Relaxed structures from a DFT study of the Mo-terminated A15 Mo3Si(001) / 2.8 O atoms per nm² / Mo2Si-terminated A15 Mo3Si(001) junction

They can include metastable forms and reference structures, such as a clean host or a free molecule. Learned potentials proposed many of the starting structures, and made any amorphous part.

The stack (Mo81O2Si27), relaxed in r2SCAN under constraints:
110
Lattice="6.9069 0 0 -3.4535 10.3604 0 0 0 34" pbc="T T F"
Mo 1.727 1.727 6.5
Mo -1.727 5.18 6.5
Mo 1.727 8.634 6.5
Si 0 0 7.721
Mo 4.317 0.863 7.721
Mo -0.863 2.59 7.721
Si 3.453 3.453 7.721
Mo 0.863 4.317 7.721
Mo 2.59 6.044 7.721
Si 0 6.907 7.721
Mo -2.59 7.77 7.721
Mo -0.863 9.497 7.721
Mo 1.727 1.727 8.942
Mo -1.727 5.18 8.942
Mo 1.727 8.634 8.942
Si 3.453 0 10.163
Mo 6.044 0.863 10.163
Mo 4.317 2.59 10.163
Si 0 3.453 10.163
Mo 2.59 4.317 10.163
Mo 0.863 6.044 10.163
Si 3.453 6.907 10.163
Mo -0.863 7.77 10.163
Mo -2.59 9.497 10.163
Mo 1.728 1.734 11.416
Mo 5.178 5.172 11.411
Mo 1.727 8.635 11.398
Si -0.004 0.012 12.597
Mo 4.318 0.869 12.613
Mo -0.863 2.598 12.627
Si 3.453 3.45 12.627
Mo 0.863 4.311 12.625
Mo 2.591 6.035 12.608
Si 0.009 6.896 12.591
Mo -2.588 7.766 12.593
Mo -0.86 9.5 12.604
Mo -1.72 5.164 13.845
Mo 1.731 8.632 13.835
Mo 1.726 1.736 13.86
Si 3.488 0.038 15.018
Si 3.42 6.871 14.995
Mo -0.871 7.738 14.982
Mo -2.55 9.51 14.978
Mo 6.061 0.88 15.079
Mo 4.321 2.601 15.097
Si 0.004 3.459 15.107
Mo 2.586 4.309 15.097
Mo 0.86 6.037 15.077
Mo 1.746 1.766 16.338
Mo 5.172 5.162 16.308
Mo 1.656 8.634 16.278
Mo -2.467 7.658 17.255
Mo -0.774 9.489 17.314
Si -0.016 0.376 17.534
Si 0.057 6.883 17.543
Mo 4.253 0.93 17.603
Mo 5.978 2.684 17.61
Si 3.426 3.511 17.612
Mo 0.848 4.345 17.602
Mo 2.593 6.053 17.603
O 3.07 9.101 17.675
Mo 5.142 5.246 18.839
O -1.843 8.713 18.806
Mo 1.7 1.765 18.858
Mo 1.571 8.631 18.976
Si 3.436 0.083 20.134
Mo 5.983 0.921 20.135
Mo 4.259 2.653 20.101
Si -0.056 3.503 20.081
Mo 2.53 4.355 20.106
Mo 0.778 6.086 20.108
Si 3.331 6.893 20.166
Mo -0.948 7.783 20.334
Mo -2.68 9.596 20.383
Mo 1.654 1.771 21.338
Mo 5.123 5.228 21.329
Mo 1.628 8.66 21.38
Mo 4.23 0.912 22.582
Mo 5.967 2.653 22.574
Si 3.385 3.497 22.599
Mo 0.795 4.341 22.572
Mo 2.525 6.079 22.587
Mo 4.23 7.813 22.642
Mo -0.932 9.545 22.636
Si 6.803 0.083 22.685
Si -0.056 6.914 22.66
Mo 1.652 1.771 23.832
Mo 5.106 5.225 23.832
Mo 1.652 8.678 23.832
Si 3.379 0.045 25.053
Mo 5.969 0.908 25.053
Mo 4.242 2.635 25.053
Si -0.074 3.498 25.053
Mo 2.516 4.362 25.053
Mo 0.789 6.088 25.053
Si 3.379 6.952 25.053
Mo -0.938 7.815 25.053
Mo -2.664 9.542 25.053
Mo 1.652 1.771 26.274
Mo 5.106 5.225 26.274
Mo 1.652 8.678 26.274
Si 6.833 0.045 27.495
Mo 4.242 0.908 27.495
Mo 5.969 2.635 27.495
Si 3.379 3.498 27.495
Mo 0.789 4.362 27.495
Mo 2.516 6.088 27.495
Si -0.074 6.952 27.495
Mo 4.242 7.815 27.495
Mo -0.938 9.542 27.495

The stack (Mo81O2Si27), relaxed in r2SCAN under constraints:
110
Lattice="6.9069 0 0 -3.4535 10.3604 0 0 0 34" pbc="T T F"
Mo 1.727 1.727 6.5
Mo -1.727 5.18 6.5
Mo 1.727 8.634 6.5
Si 0 0 7.721
Mo 4.317 0.863 7.721
Mo -0.863 2.59 7.721
Si 3.453 3.453 7.721
Mo 0.863 4.317 7.721
Mo 2.59 6.044 7.721
Si 0 6.907 7.721
Mo -2.59 7.77 7.721
Mo -0.863 9.497 7.721
Mo 1.727 1.727 8.942
Mo -1.727 5.18 8.942
Mo 1.727 8.634 8.942
Si 3.453 0 10.163
Mo 6.044 0.863 10.163
Mo 4.317 2.59 10.163
Si 0 3.453 10.163
Mo 2.59 4.317 10.163
Mo 0.863 6.044 10.163
Si 3.453 6.907 10.163
Mo -0.863 7.77 10.163
Mo -2.59 9.497 10.163
Mo 1.729 1.738 11.418
Mo 5.179 5.172 11.418
Mo 1.726 8.63 11.405
Si 0 0.006 12.576
Mo 4.311 0.873 12.604
Mo -0.865 2.598 12.617
Si 3.451 3.454 12.627
Mo 0.861 4.309 12.627
Mo 2.589 6.035 12.608
Si 0.005 6.897 12.596
Mo 4.317 7.761 12.598
Mo -0.861 9.499 12.598
Mo 1.732 8.635 13.838
Mo 1.719 1.731 13.863
Mo -1.723 5.17 13.86
Si 3.481 0.033 15.008
Mo 6.037 0.89 15.006
Si 3.421 6.874 14.999
Mo -0.853 7.757 14.997
Mo -2.58 9.488 14.972
Mo 4.319 2.61 15.089
Si 0.003 3.451 15.109
Mo 2.583 4.309 15.101
Mo 0.858 6.028 15.075
Mo 5.17 5.188 16.337
Mo 1.707 8.62 16.31
Mo 1.752 1.735 16.358
Si 0.011 0.099 17.222
Mo 4.331 7.69 17.283
Mo -0.815 9.479 17.31
Si 0.042 6.838 17.525
Mo 4.264 0.897 17.562
Mo 6.03 2.602 17.593
Si 3.456 3.476 17.598
Mo 0.868 4.308 17.59
Mo 2.597 6.038 17.591
O -1.76 8.63 18.83
Mo 1.665 8.577 18.829
O 3.191 9.958 18.82
Mo 1.77 1.775 18.883
Mo -1.731 5.205 18.853
Mo 4.314 2.645 20.121
Si 0.003 3.479 20.079
Mo 2.584 4.33 20.096
Mo 0.871 6.046 20.09
Si 3.493 0.074 20.152
Mo 6.008 0.961 20.211
Si 3.41 6.845 20.16
Mo -0.801 7.776 20.342
Mo -2.55 9.518 20.42
Mo -1.703 5.216 21.339
Mo 1.736 1.76 21.35
Mo 1.72 8.636 21.365
Mo 4.322 0.915 22.59
Mo -0.852 2.655 22.604
Si 3.467 3.492 22.609
Mo 0.883 4.334 22.572
Mo 2.611 6.069 22.594
Mo -2.58 7.805 22.638
Si -0.015 0.069 22.672
Si 0.038 6.908 22.668
Mo -0.829 9.539 22.675
Mo 1.744 1.763 23.838
Mo -1.709 5.216 23.838
Mo 1.744 8.67 23.838
Si 3.471 0.036 25.059
Mo 6.061 0.9 25.059
Mo 4.334 2.626 25.059
Si 0.018 3.49 25.059
Mo 2.608 4.353 25.059
Mo 0.881 6.08 25.059
Si 3.471 6.943 25.059
Mo -0.846 7.807 25.059
Mo -2.573 9.533 25.059
Mo 1.744 1.763 26.28
Mo -1.709 5.216 26.28
Mo 1.744 8.67 26.28
Si 0.018 0.036 27.5
Mo 4.334 0.9 27.5
Mo -0.846 2.626 27.5
Si 3.471 3.49 27.5
Mo 0.881 4.353 27.5
Mo 2.608 6.08 27.5
Si 0.018 6.943 27.5
Mo -2.573 7.807 27.5
Mo -0.846 9.533 27.5

The stack (Mo81O2Si27), relaxed in r2SCAN under constraints:
110
Lattice="6.9069 0 0 -3.4535 10.3604 0 0 0 34" pbc="T T F"
Mo 1.727 1.727 6.5
Mo -1.727 5.18 6.5
Mo 1.727 8.634 6.5
Si 0 0 7.721
Mo 4.317 0.863 7.721
Mo -0.863 2.59 7.721
Si 3.453 3.453 7.721
Mo 0.863 4.317 7.721
Mo 2.59 6.044 7.721
Si 0 6.907 7.721
Mo -2.59 7.77 7.721
Mo -0.863 9.497 7.721
Mo 1.727 1.727 8.942
Mo -1.727 5.18 8.942
Mo 1.727 8.634 8.942
Si 3.453 0 10.163
Mo 6.044 0.863 10.163
Mo 4.317 2.59 10.163
Si 0 3.453 10.163
Mo 2.59 4.317 10.163
Mo 0.863 6.044 10.163
Si 3.453 6.907 10.163
Mo -0.863 7.77 10.163
Mo -2.59 9.497 10.163
Mo 1.729 1.737 11.415
Mo 5.177 5.173 11.418
Mo 1.727 8.629 11.407
Si 0 0.006 12.576
Mo 4.315 0.873 12.598
Mo -0.862 2.601 12.617
Si 3.452 3.455 12.626
Mo 0.864 4.314 12.625
Mo 2.592 6.038 12.611
Si 0.005 6.898 12.597
Mo 4.318 7.763 12.6
Mo -0.859 9.498 12.602
Mo 1.735 8.633 13.842
Mo 1.72 1.732 13.857
Mo -1.721 5.173 13.861
Si 3.487 0.033 14.997
Mo 6.038 0.893 15.006
Si 3.424 6.875 15.017
Mo -0.856 7.755 15.003
Mo -2.581 9.489 14.974
Mo 4.314 2.608 15.084
Si 0.001 3.456 15.098
Mo 2.584 4.312 15.098
Mo 0.858 6.029 15.079
Mo 1.751 1.738 16.334
Mo 5.168 5.191 16.339
Mo 1.712 8.613 16.33
Si 3.341 10.337 17.225
Mo 4.326 7.725 17.317
Mo -0.779 9.477 17.281
Si 0.051 6.845 17.527
Mo 4.307 0.874 17.594
Mo 6.014 2.638 17.553
Si 3.46 3.482 17.594
Mo 0.866 4.312 17.59
Mo 2.597 6.043 17.598
O 0.408 0.238 18.818
Mo 1.772 1.77 18.823
O -1.709 8.653 18.834
Mo -1.734 5.206 18.853
Mo 1.661 8.577 18.883
Mo 4.281 2.61 20.105
Si -0.031 3.459 20.072
Mo 2.555 4.311 20.094
Mo 0.836 6.016 20.097
Si 3.381 6.848 20.142
Si 3.517 0.031 20.17
Mo 5.966 0.902 20.21
Mo -0.861 7.705 20.356
Mo -2.61 9.442 20.421
Mo 1.711 1.717 21.346
Mo 5.164 5.171 21.341
Mo 1.692 8.597 21.368
Mo 4.265 0.854 22.62
Mo 6.008 2.586 22.58
Si 3.422 3.435 22.6
Mo 0.836 4.28 22.576
Mo 2.562 6.013 22.584
Mo -0.894 9.472 22.641
Si 6.843 0.01 22.671
Si -0.007 6.851 22.679
Mo 4.275 7.727 22.674
Mo 1.693 1.701 23.838
Mo 5.146 5.154 23.838
Mo 1.693 8.608 23.838
Mo 6.009 0.837 25.059
Mo 4.283 2.564 25.059
Si -0.034 3.427 25.059
Mo 2.556 4.291 25.059
Mo 0.829 6.018 25.059
Si 3.419 6.881 25.059
Mo -0.897 7.744 25.059
Mo -2.624 9.471 25.059
Si -0.034 10.334 25.059
Mo 1.693 1.701 26.28
Mo 5.146 5.154 26.28
Mo 1.693 8.608 26.28
Mo 4.283 0.837 27.501
Mo 6.009 2.564 27.501
Si 3.419 3.427 27.501
Mo 0.829 4.291 27.501
Mo 2.556 6.018 27.501
Si -0.034 6.881 27.501
Mo 4.283 7.744 27.501
Mo -0.897 9.471 27.501
Si 3.419 10.334 27.501

The stack (Mo81O2Si27), relaxed in r2SCAN under constraints:
110
Lattice="6.9069 0 0 -3.4535 10.3604 0 0 0 34" pbc="T T F"
Mo 1.727 1.727 6.5
Mo -1.727 5.18 6.5
Mo 1.727 8.634 6.5
Si 0 0 7.721
Mo 4.317 0.863 7.721
Mo -0.863 2.59 7.721
Si 3.453 3.453 7.721
Mo 0.863 4.317 7.721
Mo 2.59 6.044 7.721
Si 0 6.907 7.721
Mo -2.59 7.77 7.721
Mo -0.863 9.497 7.721
Mo 1.727 1.727 8.942
Mo -1.727 5.18 8.942
Mo 1.727 8.634 8.942
Si 3.453 0 10.163
Mo 6.044 0.863 10.163
Mo 4.317 2.59 10.163
Si 0 3.453 10.163
Mo 2.59 4.317 10.163
Mo 0.863 6.044 10.163
Si 3.453 6.907 10.163
Mo -0.863 7.77 10.163
Mo -2.59 9.497 10.163
Mo 1.73 1.734 11.406
Mo -1.726 5.182 11.415
Mo 1.727 8.626 11.4
Si 0.003 0.005 12.587
Mo 4.313 0.865 12.61
Mo -0.862 2.598 12.615
Si 3.454 3.46 12.612
Mo 0.862 4.317 12.619
Mo 2.591 6.048 12.619
Si -0.004 6.903 12.616
Mo 4.314 7.768 12.616
Mo -0.849 9.494 12.604
Mo 1.735 1.735 13.84
Mo 1.72 8.629 13.829
Mo 5.176 5.182 13.858
Mo 6.044 0.914 14.992
Mo -2.583 9.474 14.984
Si 3.449 0.017 15.058
Mo 4.316 2.617 15.058
Si 0.002 3.467 15.072
Mo 2.593 4.335 15.073
Mo 0.857 6.018 15.077
Si 3.457 6.901 15.093
Mo -0.85 7.756 15.066
Mo 1.67 8.515 16.247
Mo 1.753 1.802 16.306
Mo -1.726 5.195 16.332
Si -3.164 10.333 17.235
Mo 5.991 2.705 17.523
Mo -0.797 9.474 17.537
Mo 4.225 1.054 17.55
Si 3.442 3.559 17.563
Mo 0.847 4.354 17.563
Mo 2.576 6.057 17.573
Si -0.011 6.903 17.581
Mo -2.556 7.749 17.559
O 2.142 9.947 17.598
O 0.29 0.533 18.837
Mo 1.823 1.831 18.805
Mo 5.164 5.198 18.838
Mo 1.654 8.503 18.926
Mo 4.279 2.627 20.109
Si -0.037 3.478 20.064
Mo 2.55 4.333 20.062
Mo 0.82 6.008 20.083
Si 3.43 6.906 20.052
Mo -0.882 7.75 20.087
Si -0.034 10.354 20.089
Mo -2.591 9.446 20.17
Mo 5.896 0.916 20.306
Mo 1.708 1.756 21.312
Mo 5.127 5.179 21.295
Mo 1.66 8.598 21.327
Mo 0.804 4.304 22.539
Mo 2.533 6.037 22.531
Mo -0.918 9.476 22.536
Mo 4.232 0.851 22.59
Mo 5.984 2.583 22.552
Si 3.401 3.453 22.555
Si -0.063 6.89 22.56
Mo 4.253 7.744 22.55
Si 3.41 10.346 22.57
Mo 1.665 1.718 23.776
Mo 5.118 5.172 23.776
Mo 1.665 8.625 23.776
Mo 5.981 0.855 24.997
Mo 4.255 2.582 24.997
Si -0.062 3.445 24.997
Mo 2.528 4.308 24.997
Mo 0.801 6.035 24.997
Si 3.391 6.899 24.997
Mo -0.925 7.762 24.997
Mo -2.652 9.489 24.997
Si -0.062 10.352 24.997
Mo 1.665 1.718 26.218
Mo 5.118 5.172 26.218
Mo 1.665 8.625 26.218
Mo 4.255 0.855 27.439
Mo 5.981 2.582 27.439
Si 3.391 3.445 27.439
Mo 0.801 4.308 27.439
Mo 2.528 6.035 27.439
Si -0.062 6.899 27.439
Mo 4.255 7.762 27.439
Mo -0.925 9.489 27.439
Si 3.391 10.352 27.439

The stack (Mo81O2Si27), relaxed in r2SCAN under constraints:
110
Lattice="6.9069 0 0 -3.4535 10.3604 0 0 0 34" pbc="T T F"
Mo 1.727 1.727 6.5
Mo -1.727 5.18 6.5
Mo 1.727 8.634 6.5
Si 0 0 7.721
Mo 4.317 0.863 7.721
Mo -0.863 2.59 7.721
Si 3.453 3.453 7.721
Mo 0.863 4.317 7.721
Mo 2.59 6.044 7.721
Si 0 6.907 7.721
Mo -2.59 7.77 7.721
Mo -0.863 9.497 7.721
Mo 1.727 1.727 8.942
Mo -1.727 5.18 8.942
Mo 1.727 8.634 8.942
Si 3.453 0 10.163
Mo 6.044 0.863 10.163
Mo 4.317 2.59 10.163
Si 0 3.453 10.163
Mo 2.59 4.317 10.163
Mo 0.863 6.044 10.163
Si 3.453 6.907 10.163
Mo -0.863 7.77 10.163
Mo -2.59 9.497 10.163
Mo 1.726 1.74 11.422
Mo -1.718 5.168 11.422
Mo 1.723 8.633 11.402
Si 6.875 0.037 12.561
Mo 4.31 0.876 12.632
Mo 6.037 2.603 12.646
Si 3.458 3.454 12.646
Mo 0.869 4.303 12.644
Mo 2.597 6.019 12.593
Si 0.024 6.877 12.595
Mo -2.586 7.773 12.556
Mo -0.869 9.504 12.575
Mo 1.713 8.629 13.837
Mo 1.709 1.73 13.878
Mo -1.69 5.177 13.886
Si 3.439 6.826 14.892
Mo -0.857 7.78 14.938
Mo -2.649 9.515 14.879
Si 3.428 0.085 15.038
Mo 6.034 0.873 15.129
Mo 4.335 2.608 15.132
Si 0.029 3.457 15.147
Mo 2.613 4.321 15.142
Mo 0.879 6.051 15.136
Mo 1.549 8.789 16.27
Mo 1.741 1.717 16.386
Mo -1.68 5.157 16.383
O -1.865 8.614 16.466
O 2.868 7.885 17.405
Mo 4.296 0.894 17.602
Mo -0.849 2.594 17.63
Si 3.496 3.427 17.641
Mo 0.922 4.264 17.646
Si -0.034 0.201 17.708
Mo 2.745 5.896 17.748
Si 0.154 6.79 17.685
Mo -0.801 9.486 17.904
Mo -2.242 7.486 18.069
Mo 1.791 1.701 18.902
Mo -1.602 5.074 18.937
Mo 1.718 8.697 18.873
Si 0.097 3.398 20.133
Mo 2.682 4.248 20.142
Mo 6.117 0.825 20.159
Mo 4.394 2.547 20.15
Mo 0.965 5.99 20.172
Mo -2.505 9.476 20.197
Si 0.092 10.355 20.213
Si 3.523 6.828 20.261
Mo -0.725 7.728 20.257
Mo 1.808 1.684 21.36
Mo -1.622 5.11 21.377
Mo 1.828 8.601 21.359
Mo 4.412 0.819 22.618
Mo -0.768 2.548 22.599
Si 3.546 3.4 22.627
Mo 0.957 4.255 22.608
Mo 2.691 5.984 22.619
Mo -2.488 7.72 22.622
Mo -0.766 9.465 22.632
Si -3.362 10.313 22.638
Si 0.111 6.852 22.652
Mo 1.824 1.677 23.842
Mo -1.63 5.131 23.842
Mo 1.824 8.584 23.842
Mo 6.14 0.814 25.063
Mo 4.414 2.541 25.063
Si 0.097 3.404 25.063
Mo 2.687 4.267 25.063
Mo 0.96 5.994 25.063
Si 3.55 6.858 25.063
Mo -0.766 7.721 25.063
Mo -2.493 9.448 25.063
Si 0.097 10.311 25.063
Mo 1.824 1.677 26.284
Mo -1.63 5.131 26.284
Mo 1.824 8.584 26.284
Mo 4.414 0.814 27.505
Mo -0.766 2.541 27.505
Si 3.55 3.404 27.505
Mo 0.96 4.267 27.505
Mo 2.687 5.994 27.505
Si 0.097 6.858 27.505
Mo -2.493 7.721 27.505
Mo -0.766 9.448 27.505
Si -3.357 10.311 27.505

The stack (Mo81O2Si27), relaxed in r2SCAN under constraints:
110
Lattice="6.9069 0 0 -3.4535 10.3604 0 0 0 34" pbc="T T F"
Mo 1.727 1.727 6.5
Mo -1.727 5.18 6.5
Mo 1.727 8.634 6.5
Si 0 0 7.721
Mo 4.317 0.863 7.721
Mo -0.863 2.59 7.721
Si 3.453 3.453 7.721
Mo 0.863 4.317 7.721
Mo 2.59 6.044 7.721
Si 0 6.907 7.721
Mo -2.59 7.77 7.721
Mo -0.863 9.497 7.721
Mo 1.727 1.727 8.942
Mo -1.727 5.18 8.942
Mo 1.727 8.634 8.942
Si 3.453 0 10.163
Mo 6.044 0.863 10.163
Mo 4.317 2.59 10.163
Si 0 3.453 10.163
Mo 2.59 4.317 10.163
Mo 0.863 6.044 10.163
Si 3.453 6.907 10.163
Mo -0.863 7.77 10.163
Mo -2.59 9.497 10.163
Mo 1.734 1.727 11.407
Mo -1.73 5.19 11.42
Mo 1.732 8.618 11.431
Mo -0.848 2.61 12.541
Mo 4.314 0.872 12.567
Si 3.464 3.458 12.606
Mo 0.87 4.321 12.615
Mo 2.587 6.041 12.647
Mo 4.314 7.753 12.646
Mo -0.844 9.474 12.624
Si -3.419 10.328 12.591
Si -0.014 6.89 12.651
Mo 1.776 1.772 13.84
Mo 5.172 5.156 13.87
Mo 1.727 8.569 13.857
Mo 6.066 1.042 14.73
Mo 4.345 2.647 15.018
Si -0.248 10.302 14.989
Si 0.015 3.48 15.073
Mo 2.569 4.277 15.125
Mo 0.849 5.988 15.14
Si 3.438 6.834 15.133
Mo -0.906 7.721 15.114
Mo -2.646 9.42 15.132
O 1.231 10.324 15.828
Mo 1.792 1.672 16.354
Mo 5.18 5.1 16.366
Mo 1.683 8.36 16.402
O 0.015 0.606 16.525
Mo 6.017 2.455 17.594
Si 3.464 3.338 17.589
Mo 0.834 4.183 17.611
Mo 2.579 5.864 17.631
Si -0.023 6.753 17.617
Mo 4.293 7.608 17.628
Mo -0.887 9.323 17.72
Mo 4.216 0.746 17.759
Si 3.476 10.022 17.937
Mo 5.178 5.026 18.849
Mo 1.76 1.619 18.865
Mo 1.697 8.451 18.861
Mo 6.034 0.72 20.102
Mo 4.306 2.466 20.099
Si -0.013 3.298 20.067
Mo 2.589 4.17 20.093
Mo 0.861 5.887 20.086
Si 3.454 6.75 20.082
Mo -0.857 7.598 20.11
Si -0.004 10.205 20.131
Mo -2.576 9.33 20.191
Mo 1.723 1.585 21.302
Mo 5.177 5.028 21.296
Mo 1.729 8.479 21.307
Mo 4.313 0.716 22.537
Mo 6.05 2.449 22.537
Mo 0.86 4.164 22.526
Mo 2.592 5.893 22.532
Si 3.452 3.303 22.561
Si -0.002 6.752 22.563
Mo 4.313 7.609 22.551
Mo -0.859 9.346 22.551
Si 3.444 10.217 22.58
Mo 1.724 1.575 23.77
Mo 5.178 5.028 23.77
Mo 1.724 8.482 23.77
Mo 6.041 0.712 24.991
Mo 4.314 2.438 24.991
Si -0.003 3.302 24.991
Mo 2.588 4.165 24.991
Mo 0.861 5.892 24.991
Si 3.451 6.755 24.991
Mo -0.866 7.619 24.991
Mo -2.593 9.345 24.991
Si -0.003 10.209 24.991
Mo 1.724 1.575 26.212
Mo 5.178 5.028 26.212
Mo 1.724 8.482 26.212
Mo 4.314 0.712 27.432
Mo 6.041 2.438 27.432
Si 3.451 3.302 27.432
Mo 0.861 4.165 27.432
Mo 2.588 5.892 27.432
Si -0.003 6.755 27.432
Mo 4.314 7.619 27.432
Mo -0.866 9.345 27.432
Si 3.451 10.209 27.432

The stack (Mo81O2Si27), relaxed in r2SCAN under constraints:
110
Lattice="6.9069 0 0 -3.4535 10.3604 0 0 0 34" pbc="T T F"
Mo 1.727 1.727 6.5
Mo -1.727 5.18 6.5
Mo 1.727 8.634 6.5
Si 0 0 7.721
Mo 4.317 0.863 7.721
Mo -0.863 2.59 7.721
Si 3.453 3.453 7.721
Mo 0.863 4.317 7.721
Mo 2.59 6.044 7.721
Si 0 6.907 7.721
Mo -2.59 7.77 7.721
Mo -0.863 9.497 7.721
Mo 1.727 1.727 8.942
Mo -1.727 5.18 8.942
Mo 1.727 8.634 8.942
Si 3.453 0 10.163
Mo 6.044 0.863 10.163
Mo 4.317 2.59 10.163
Si 0 3.453 10.163
Mo 2.59 4.317 10.163
Mo 0.863 6.044 10.163
Si 3.453 6.907 10.163
Mo -0.863 7.77 10.163
Mo -2.59 9.497 10.163
Mo 1.725 1.734 11.402
Mo 5.178 5.183 11.414
Mo 1.73 8.626 11.42
Si 6.893 0.003 12.583
Mo 4.309 0.867 12.605
Mo 6.039 2.597 12.621
Si 3.452 3.462 12.621
Mo 0.858 4.317 12.616
Mo 2.584 6.046 12.624
Si -0.009 6.904 12.627
Mo 4.313 7.767 12.608
Mo -0.847 9.491 12.567
Mo 1.722 1.733 13.826
Mo 5.165 5.181 13.859
Mo 1.715 8.601 13.866
Mo -2.581 9.523 14.885
Mo 6.013 0.899 15.023
Si 0.034 10.323 14.996
Mo 4.283 2.574 15.075
Si -0.064 3.507 15.066
Mo 2.563 4.325 15.085
Mo 0.851 6.05 15.098
Si 3.454 6.851 15.087
Mo -0.894 7.779 15.065
Mo 1.62 1.948 16.229
Mo 5.139 5.141 16.36
Mo 1.732 8.549 16.369
O 3.648 9.417 16.816
O 2.098 0.493 17.433
Mo 4.189 0.834 17.627
Mo 5.972 2.573 17.574
Si 3.417 3.441 17.601
Mo 0.832 4.277 17.59
Mo 2.59 5.977 17.619
Si 0.014 6.686 17.585
Mo -2.531 7.631 17.663
Mo -0.62 9.078 17.724
Si 6.55 0.152 17.931
Mo 1.623 1.793 18.866
Mo 5.145 5.074 18.877
Mo 1.689 8.467 18.921
Mo 4.245 2.513 20.119
Si -0.067 3.377 20.096
Mo 2.538 4.238 20.101
Mo 0.829 5.938 20.122
Si 3.441 6.806 20.103
Mo -0.885 7.65 20.132
Mo -2.619 9.394 20.145
Mo 5.972 0.791 20.207
Si -0.039 10.272 20.153
Mo 1.669 1.654 21.318
Mo 5.139 5.086 21.321
Mo 1.688 8.531 21.34
Mo 4.265 0.775 22.569
Mo 6.001 2.514 22.565
Si 3.406 3.363 22.579
Mo 0.817 4.224 22.561
Mo 2.552 5.952 22.556
Si -0.043 6.808 22.59
Mo 4.268 7.67 22.563
Mo -0.9 9.402 22.564
Si 3.419 10.263 22.596
Mo 1.681 1.635 23.794
Mo 5.135 5.089 23.794
Mo 1.681 8.542 23.794
Mo 5.998 0.772 25.015
Mo 4.271 2.499 25.015
Si -0.045 3.362 25.015
Mo 2.545 4.225 25.015
Mo 0.818 5.952 25.015
Si 3.408 6.815 25.015
Mo -0.909 7.679 25.015
Mo -2.635 9.405 25.015
Si -0.045 10.269 25.015
Mo 1.681 1.635 26.235
Mo 5.135 5.089 26.235
Mo 1.681 8.542 26.235
Mo 4.271 0.772 27.456
Mo 5.998 2.499 27.456
Si 3.408 3.362 27.456
Mo 0.818 4.225 27.456
Mo 2.545 5.952 27.456
Si -0.045 6.815 27.456
Mo 4.271 7.679 27.456
Mo -0.909 9.405 27.456
Si 3.408 10.269 27.456

The stack (Mo81O2Si27), relaxed in r2SCAN under constraints:
110
Lattice="6.9069 0 0 -3.4535 10.3604 0 0 0 34" pbc="T T F"
Mo 1.727 1.727 6.5
Mo -1.727 5.18 6.5
Mo 1.727 8.634 6.5
Si 0 0 7.721
Mo 4.317 0.863 7.721
Mo -0.863 2.59 7.721
Si 3.453 3.453 7.721
Mo 0.863 4.317 7.721
Mo 2.59 6.044 7.721
Si 0 6.907 7.721
Mo -2.59 7.77 7.721
Mo -0.863 9.497 7.721
Mo 1.727 1.727 8.942
Mo -1.727 5.18 8.942
Mo 1.727 8.634 8.942
Si 3.453 0 10.163
Mo 6.044 0.863 10.163
Mo 4.317 2.59 10.163
Si 0 3.453 10.163
Mo 2.59 4.317 10.163
Mo 0.863 6.044 10.163
Si 3.453 6.907 10.163
Mo -0.863 7.77 10.163
Mo -2.59 9.497 10.163
Mo 1.724 1.729 11.406
Mo -1.726 5.18 11.413
Mo 1.726 8.631 11.414
Si 6.904 0 12.592
Mo 4.311 0.862 12.601
Mo -0.861 2.593 12.618
Si 3.446 3.46 12.596
Mo 0.865 4.322 12.618
Mo 2.593 6.053 12.614
Si -0.001 6.911 12.61
Mo -2.588 7.768 12.614
Mo -0.859 9.498 12.616
Mo 1.722 1.722 13.843
Mo -1.724 5.183 13.847
Mo 1.734 8.637 13.852
Mo 6.032 0.874 15.022
Mo 4.29 2.6 15.003
Mo -2.578 9.489 15.024
Si 0.007 3.464 15.061
Mo 2.589 4.33 15.064
Mo 0.863 6.057 15.057
Si 3.456 6.911 15.078
Mo -0.856 7.766 15.071
Si 0.011 10.353 15.067
Mo 1.766 1.721 16.277
Mo -1.729 5.202 16.301
Mo 1.72 8.6 16.325
Si 3.415 10.256 17.289
Mo 5.903 2.637 17.351
Mo 4.361 0.846 17.511
Si 3.489 3.493 17.525
Mo 0.91 4.368 17.465
Mo 2.612 6.048 17.539
Mo -0.785 9.441 17.527
Si 0.013 6.873 17.568
Mo -2.553 7.78 17.554
O 0.401 0.506 18.81
Mo 2.035 1.704 18.802
O 0.393 2.891 18.795
Mo -1.728 5.196 18.79
Mo 1.729 8.558 18.826
Si 3.464 6.88 20.039
Mo 4.355 2.546 20.096
Mo 2.668 4.308 20.08
Mo 0.896 5.979 20.058
Mo -0.844 7.704 20.067
Mo -2.559 9.383 20.145
Si 0.027 10.26 20.073
Mo 5.901 0.747 20.246
Si -0.045 3.507 20.311
Mo 1.764 1.675 21.313
Mo 5.165 5.154 21.279
Mo 1.718 8.555 21.302
Mo 2.593 5.991 22.527
Si -0.006 6.841 22.548
Mo 4.31 7.694 22.547
Mo -0.865 9.423 22.529
Mo 4.284 0.795 22.591
Mo 6.03 2.519 22.568
Si 3.457 3.401 22.554
Mo 0.87 4.263 22.574
Si 3.456 10.291 22.56
Mo 1.721 1.663 23.771
Mo 5.175 5.117 23.771
Mo 1.721 8.57 23.771
Mo 6.038 0.8 24.992
Mo 4.312 2.527 24.992
Si -0.005 3.39 24.992
Mo 2.585 4.253 24.992
Mo 0.858 5.98 24.992
Si 3.448 6.843 24.992
Mo -0.869 7.707 24.992
Mo -2.595 9.434 24.992
Si -0.005 10.297 24.992
Mo 1.721 1.663 26.213
Mo 5.175 5.117 26.213
Mo 1.721 8.57 26.213
Mo 4.312 0.8 27.434
Mo 6.038 2.527 27.434
Si 3.448 3.39 27.434
Mo 0.858 4.253 27.434
Mo 2.585 5.98 27.434
Si -0.005 6.843 27.434
Mo 4.312 7.707 27.434
Mo -0.869 9.434 27.434
Si 3.448 10.297 27.434
